KCs3BrICl2 (P4/mmm)

KCs3BrICl2 was modelled from KTl3BrI3 (Pm-3m; itself a randomly generated crystal) by replacing Tl by Cs, then replacing 66.7% of the I by Cl in an ordered pattern.

Method
We optimised the atoms and lattice with plane-wave PBEsol in VASP, keeping the symmetry. For comparison we relaxed it with the machine-learned potential MACE-MPA-0.

A machine-learned potential finds that this structure, once disturbed, distorts and gains at least 7 meV per atom. Spin-orbit coupling is left out of the properties listed below, though the crystal holds I. The formation energy's elemental references include the Br2 molecule and the I2 molecule.

Structure
data_KCs3BrICl2
_symmetry_space_group_name_H-M 'P4/mmm'
_symmetry_Int_Tables_number 123
_cell_length_a 7.167
_cell_length_b 7.167
_cell_length_c 6.958
_cell_angle_alpha 90
_cell_angle_beta 90
_cell_angle_gamma 90
loop_
_atom_site_label
_atom_site_fract_x
_atom_site_fract_y
_atom_site_fract_z
K1 0.5 0.5 0.5
Br1 0 0 0
Cl1 0 0.5 0.5
I1 0.5 0.5 0
Cs1 0 0 0.5
Cs2 0 0.5 0

Properties
Band gap (eV): PBEsol gives 4.08
Formation energy (eV/atom): PBEsol gives −1.842, MACE-MPA-0 gives −1.879
Volume per atom (Å³): PBEsol gives 44.68, MACE-MPA-0 gives 47.03
Bulk modulus (GPa): PBEsol gives 13, MACE-MPA-0 gives 12
Harmonic-mean electron mass (m_e): PBEsol gives 0.400
Mean electronic permittivity: PBEsol gives 2.60
Shear modulus (GPa): PBEsol gives 6, MACE-MPA-0 gives 5

In PBEsol the gap is direct; the valence edge is mainly I p.

Stability
At 0 K, PBEsol finds it unstable, with imaginary vibration at the zone centre (down to 62i cm⁻¹).

Computing times, on virtual CPUs of a shared server
Method | k-points | One run
PBEsol (VASP) | 4×4×4 | 2.5 min on 1 CPU
MACE-MPA-0 | n/a | under 1 s on 1 CPU
One run is the wall time to compute the 8-atom cell from scratch, at fixed geometry with those k-points, plus any analysis of its bands, orbitals and charges, which differs between methods.